Relaxed structures: P3121 GaPO4(10-12) on I4/mmm Ca4Sb2O(001)

1 cell of GaPO4(10-12) on 3 of Ca4Sb2O(001), with [1-210] along [010]; the film is strained by +1.3% and −3.4% in the plane and +0.9% along its normal. The learned potential PET-MAD placed the film on the substrate, for up to three pairs of terminations. DFT then relaxed up to 6 Å on each side of the interface, with the rest of the substrate held and the rest of the film rigid, and the same atoms of each slab alone.

The interface (36 Ca, 18 Ga, 81 O, 18 P and 18 Sb atoms), relaxed in r2SCAN+rVV10:
171
Lattice="4.679 0 0 0 14.0369 0 0 0 57.6" pbc="T T F"
Ca 0 0 7.129
Ca 0 4.679 7.129
Ca 0 9.357 7.129
Sb 2.336 2.341 7.365
Sb 2.336 7.02 7.365
Sb 2.336 11.699 7.365
O 0 4.677 9.598
O 0 9.356 9.598
O 0 14.035 9.598
Ca 0.001 2.338 9.655
Ca 2.338 4.676 9.654
Ca 0.001 7.017 9.655
Ca 2.338 9.355 9.654
Ca 0.001 11.696 9.655
Ca 2.338 14.034 9.654
Sb 2.339 2.34 11.922
Sb 2.339 7.019 11.922
Sb 2.339 11.697 11.922
Ca 0 0 12.344
Ca 0 4.679 12.344
Ca 0 9.358 12.344
Ca 2.339 2.34 15.098
Ca 2.339 7.019 15.098
Ca 2.339 11.697 15.098
Sb 0 0 15.52
Sb 0 4.679 15.52
Sb 0 9.358 15.52
Ca 2.339 0 17.784
Ca 0 2.34 17.784
O 2.339 2.34 17.784
Ca 2.339 4.679 17.784
Ca 0 7.019 17.784
O 2.339 7.019 17.784
Ca 2.339 9.358 17.784
Ca 0 11.697 17.784
O 2.339 11.697 17.784
Sb 0 0 20.048
Sb 0 4.679 20.048
Sb 0 9.358 20.048
Ca 2.339 2.34 20.47
Ca 2.339 7.019 20.47
Ca 2.339 11.697 20.47
Ca 0 0 23.224
Ca 0 4.679 23.224
Ca 0 9.358 23.224
Sb 2.339 2.34 23.646
Sb 2.339 7.019 23.646
Sb 2.339 11.697 23.646
O 4.667 14.008 25.6
Ca 4.66 2.324 25.747
O 0.006 4.742 25.79
Ca 2.346 4.659 25.83
Ca 2.326 0.031 25.883
Ca 2.354 9.364 25.911
Ca 0.013 11.745 25.939
Ca 0.001 7.001 25.958
O 0.019 9.311 25.995
Sb 2.272 2.413 27.832
Sb 2.4 11.624 28.158
Sb 2.358 7.029 28.506
Ca 0.078 4.496 28.594
Ca 0.024 9.384 28.599
Ca 4.542 0.835 29.018
O 4.552 2.778 30.229
O 0.368 13.516 30.519
Ga 2.08 11.016 30.647
O 4.13 5.127 30.775
O 0.373 10.104 30.836
Ga 3.063 6.662 31.148
O 2.368 3.459 31.314
P 3.873 3.665 31.261
O 4.43 7.837 31.732
O 2.252 12.452 31.75
O 2.812 9.707 31.76
P 1.075 13.431 31.843
P 4.285 9.353 31.984
O 1.683 0.743 32.301
Ga 1.42 2.507 32.571
O 4.53 3.428 32.626
O 2.248 6.055 32.726
O 0.09 12.872 32.867
O 0.069 9.778 33.376
O 2.283 3.03 34.068
P 1.754 6.443 34.13
O 4.162 1.274 34.285
O 0.269 6.081 34.307
O 2.021 7.95 34.306
Ga 4.079 13.487 34.384
O 2.38 12.892 34.534
Ga 0.939 9.262 34.937
P 3.256 2.31 34.986
O 2.431 5.685 35.289
O 4.178 3.333 35.644
Ga 4.101 5.155 35.695
O 1.944 10.643 35.652
P 1.735 12.164 35.704
O 0.237 12.522 35.692
O 2.405 1.535 35.987
O 4.626 8.477 36.287
O 2.284 12.674 37.039
O 0.069 5.59 37.335
Ga 1.756 1.969 37.625
P 4.076 8.993 37.619
O 1.845 3.79 37.67
O 2.601 8.589 37.682
O 4.287 10.516 37.668
O 0.054 1.378 37.864
P 0.95 4.843 38.343
Ga 3.268 11.862 38.347
O 0.057 8.313 38.826
O 2.6 1.108 39.004
O 1.838 5.904 39.012
O 4.283 13.213 39.02
P 4.074 0.698 39.072
Ga 1.761 7.726 39.064
O 0.065 4.105 39.355
O 2.287 11.047 39.655
O 4.623 1.208 40.407
O 2.409 8.161 40.704
Ga 4.095 4.54 40.993
O 4.184 6.361 41.038
P 1.737 11.564 40.987
O 1.947 13.087 41.037
O 0.261 11.16 41.05
O 2.393 3.949 41.232
Ga 0.929 0.396 41.715
P 3.29 7.414 41.711
O 2.397 10.884 42.195
O 1.944 1.747 42.388
P 1.735 3.269 42.441
O 0.261 3.679 42.372
O 4.178 8.475 42.38
Ga 4.101 10.297 42.432
O 2.405 6.676 42.724
O 4.626 13.618 43.024
O 2.284 3.779 43.776
O 0.069 10.731 44.072
P 4.076 0.098 44.355
O 4.287 1.621 44.405
Ga 1.756 7.111 44.362
O 1.845 8.932 44.406
O 2.601 13.731 44.418
O 0.027 6.453 44.546
Ga 3.208 2.904 45.063
P 0.953 9.995 45.102
O 0.109 13.517 45.573
O 4.209 4.282 45.732
O 1.893 11.044 45.719
P 4.083 5.796 45.775
O 2.553 6.195 45.831
Ga 1.793 12.844 45.831
O 0.119 9.259 46.128
O 2.089 2.138 46.29
O 4.655 6.331 47.075
O 2.669 13.355 47.38
O 4.626 2.173 47.561
P 1.429 2.585 47.62
O 1.604 4.081 47.808
Ga 1.603 5.887 47.755
O 4.327 11.453 47.828
O 2.651 8.895 47.879
Ga 4.318 9.609 47.898
Ga 3.555 0.844 48.239
P 3.312 12.328 48.59
O 2.111 1.838 48.768
O 0.535 8.548 49.042
O 2.269 6.749 49.104
P 2.059 8.351 49.235
O 2.25 11.669 49.33
O 4.121 13.514 49.257
O 2.681 8.813 50.473

The strained slab of P3121 GaPO4(10-12) alone (18 Ga, 72 O and 18 P atoms), relaxed in r2SCAN+rVV10:
108
Lattice="4.679 0 0 0 14.0369 0 0 0 33.6" pbc="T T F"
O 1.54 12.399 6.826
O 4.573 4.933 7.054
O 0.298 9.886 7.282
O 2.856 3.185 7.439
Ga 1.926 10.643 7.517
O 0.417 2.313 7.622
P 4.282 3.604 7.793
O 2.807 9.121 8.002
O 0.086 7.598 8.305
P 1.581 12.954 8.282
O 2.355 0.235 8.435
P 4.297 9.044 8.374
Ga 1.965 2.035 8.528
Ga 4.225 5.904 8.695
O 0.169 13.113 8.866
O 2.295 11.739 8.966
O 4.471 4.097 9.262
O 2.421 6.053 9.286
O 4.584 9.66 9.765
O 2.382 2.72 10.186
Ga 4.143 13.437 10.519
P 1.864 6.534 10.618
O 4.335 1.211 10.723
O 0.322 6.205 10.669
O 2.092 8.029 10.768
O 2.419 13.048 10.969
P 3.33 2.231 11.29
Ga 0.903 9.322 11.278
O 2.427 5.776 11.827
O 0.242 12.451 11.871
O 4.189 3.343 11.967
Ga 4.112 5.165 12.018
O 1.954 10.652 11.975
P 1.746 12.174 12.027
O 2.416 1.544 12.31
O 4.637 8.486 12.61
O 2.294 12.684 13.362
O 0.08 5.599 13.659
Ga 1.766 1.979 13.948
P 4.087 9.003 13.942
O 1.856 3.8 13.993
O 2.611 8.598 14.005
O 4.297 10.525 13.991
O 0.065 1.388 14.187
P 0.961 4.852 14.666
Ga 3.279 11.871 14.67
O 0.068 8.322 15.149
O 2.611 1.117 15.327
O 1.849 5.913 15.335
O 4.294 13.223 15.343
P 4.085 0.708 15.395
Ga 1.772 7.736 15.387
O 0.076 4.115 15.678
O 2.297 11.057 15.978
O 4.634 1.218 16.73
O 2.419 8.17 17.027
Ga 4.106 4.55 17.317
P 1.748 11.574 17.31
O 4.195 6.37 17.361
O 0.272 11.169 17.373
O 1.958 13.096 17.36
O 2.404 3.958 17.555
Ga 0.94 0.405 18.038
P 3.301 7.423 18.034
O 2.408 10.893 18.518
O 1.954 1.757 18.711
O 0.272 3.688 18.695
O 4.189 8.484 18.703
P 1.746 3.278 18.764
Ga 4.112 10.306 18.755
O 2.416 6.686 19.046
O 4.637 13.628 19.347
O 2.294 3.788 20.099
O 0.08 10.741 20.395
P 4.087 0.107 20.679
O 4.297 1.63 20.728
Ga 1.766 7.12 20.685
O 1.856 8.941 20.729
O 2.611 13.74 20.741
O 0.038 6.463 20.869
Ga 3.219 2.913 21.386
P 0.964 10.005 21.425
O 0.12 13.526 21.896
O 1.903 11.053 22.042
O 4.22 4.291 22.055
P 4.094 5.805 22.098
O 2.564 6.204 22.154
Ga 1.804 12.854 22.154
O 0.13 9.269 22.451
O 2.099 2.147 22.613
O 4.666 6.34 23.398
O 2.68 13.364 23.703
O 4.637 2.182 23.884
P 1.439 2.594 23.943
O 1.615 4.091 24.131
Ga 1.614 5.896 24.078
O 2.662 8.904 24.202
Ga 4.329 9.619 24.221
O 4.338 11.462 24.151
Ga 3.566 0.853 24.562
P 3.322 12.338 24.913
O 2.122 1.847 25.091
O 2.28 6.758 25.427
O 0.546 8.558 25.365
P 2.07 8.361 25.558
O 4.131 13.523 25.58
O 2.261 11.678 25.653
O 2.692 8.822 26.796
